Relaxed structures from a DFT study of CH2CNHC adsorbed on Ni(111)

They can include metastable forms and reference structures, such as a clean host or a free molecule. Learned potentials proposed many of the starting structures, and made any amorphous part.

A slab (C3H3NNi64, net moment 37.7 μB), relaxed in rev-vdW-DF2 with the first 32 atoms held:
71
Lattice="9.8909 0 0 -4.9455 8.5658 0 0 0 22.5" pbc="T T F"
Ni 0 0 6
Ni 2.473 0 6
Ni 4.946 0 6
Ni 7.418 0 6
Ni -1.236 2.141 6
Ni 1.236 2.141 6
Ni 3.709 2.141 6
Ni 6.182 2.141 6
Ni -2.473 4.283 6
Ni 0 4.283 6
Ni 2.473 4.283 6
Ni 4.946 4.283 6
Ni -3.709 6.424 6
Ni -1.236 6.424 6
Ni 1.236 6.424 6
Ni 3.709 6.424 6
Ni 0 1.428 8.019
Ni 2.473 1.428 8.019
Ni 4.946 1.428 8.019
Ni 7.418 1.428 8.019
Ni -1.236 3.569 8.019
Ni 1.236 3.569 8.019
Ni 3.709 3.569 8.019
Ni 6.182 3.569 8.019
Ni -2.473 5.71 8.019
Ni 0 5.71 8.019
Ni 2.473 5.71 8.019
Ni 4.946 5.71 8.019
Ni -3.709 7.852 8.019
Ni -1.236 7.852 8.019
Ni 1.236 7.852 8.019
Ni 3.709 7.852 8.019
Ni 3.709 0.708 10.027
Ni 6.186 0.705 10.031
Ni 8.662 0.699 10.02
Ni 0.014 2.836 10.023
Ni 4.946 2.854 10.026
Ni 7.428 2.853 10.024
Ni -1.235 4.996 10.024
Ni 1.245 4.994 10.02
Ni 6.177 4.999 10.025
Ni -0.004 7.132 10.027
Ni 2.478 7.128 10.026
Ni 4.956 7.134 10.031
Ni 1.246 0.724 10.061
Ni 2.464 2.855 10.053
Ni 3.696 4.985 10.053
Ni -2.452 7.126 10.067
Ni 4.949 0.028 12.026
Ni 3.743 2.128 12.004
Ni 6.184 2.136 12.029
Ni 8.619 2.097 12.001
Ni -0.061 4.211 11.989
Ni 4.952 4.282 12.033
Ni 7.371 4.265 12.012
Ni -3.704 6.419 12.037
Ni 3.727 6.429 12.027
Ni -2.469 8.554 12.033
Ni 2.484 8.561 12.025
Ni 4.949 8.556 12.035
Ni 2.517 4.292 12.131
Ni 1.266 6.47 12.06
Ni 1.239 2.102 12.195
Ni -1.243 6.429 12.203
C 0.098 5.678 13.204
C 1.489 3.76 13.628
N 0.442 4.626 14.046
C 1.545 2.458 14.192
H 2.523 2.01 14.388
H -0.183 4.343 14.812
H 0.75 2.132 14.88

A slab (C3H3NNi64, net moment 37.7 μB), relaxed in rev-vdW-DF2 with the first 32 atoms held:
71
Lattice="9.8909 0 0 -4.9455 8.5658 0 0 0 22.5" pbc="T T F"
Ni 0 0 6
Ni 2.473 0 6
Ni 4.946 0 6
Ni 7.418 0 6
Ni -1.236 2.141 6
Ni 1.236 2.141 6
Ni 3.709 2.141 6
Ni 6.182 2.141 6
Ni -2.473 4.283 6
Ni 0 4.283 6
Ni 2.473 4.283 6
Ni 4.946 4.283 6
Ni -3.709 6.424 6
Ni -1.236 6.424 6
Ni 1.236 6.424 6
Ni 3.709 6.424 6
Ni 0 1.428 8.019
Ni 2.473 1.428 8.019
Ni 4.946 1.428 8.019
Ni 7.418 1.428 8.019
Ni -1.236 3.569 8.019
Ni 1.236 3.569 8.019
Ni 3.709 3.569 8.019
Ni 6.182 3.569 8.019
Ni -2.473 5.71 8.019
Ni 0 5.71 8.019
Ni 2.473 5.71 8.019
Ni 4.946 5.71 8.019
Ni -3.709 7.852 8.019
Ni -1.236 7.852 8.019
Ni 1.236 7.852 8.019
Ni 3.709 7.852 8.019
Ni 1.241 0.711 10.004
Ni 8.645 0.719 10.032
Ni -0.001 2.848 10.048
Ni 2.48 2.848 10.016
Ni 4.952 2.84 10.021
Ni 7.436 2.848 10.04
Ni -1.232 4.997 10.033
Ni 1.241 4.993 10.035
Ni 3.712 4.987 10.018
Ni 6.192 4.987 10.024
Ni 0.006 7.136 10.032
Ni 4.952 7.124 10.006
Ni 3.704 0.702 10.056
Ni 6.194 0.699 10.054
Ni -2.468 7.152 10.058
Ni 2.48 7.155 10.061
Ni 3.739 2.155 12.024
Ni 6.167 2.158 12.001
Ni -2.466 4.283 12.031
Ni 0.003 4.302 12.035
Ni 2.48 4.282 12.025
Ni 4.951 4.274 12.024
Ni -1.229 6.426 12.039
Ni 1.237 6.418 12.039
Ni 3.703 6.362 12.008
Ni 6.197 6.37 12.016
Ni 4.919 8.471 11.974
Ni -0.002 8.554 12.034
Ni -1.24 2.173 12.132
Ni 1.262 2.189 12.054
Ni 2.454 8.543 12.207
Ni -2.462 8.555 12.204
C 1.153 0.772 13.191
C 8.705 1.038 13.645
N 0.091 0.582 14.067
C 7.554 0.437 14.212
H 6.667 1.053 14.386
H -4.776 8.483 14.849
H 2.723 8.16 14.909
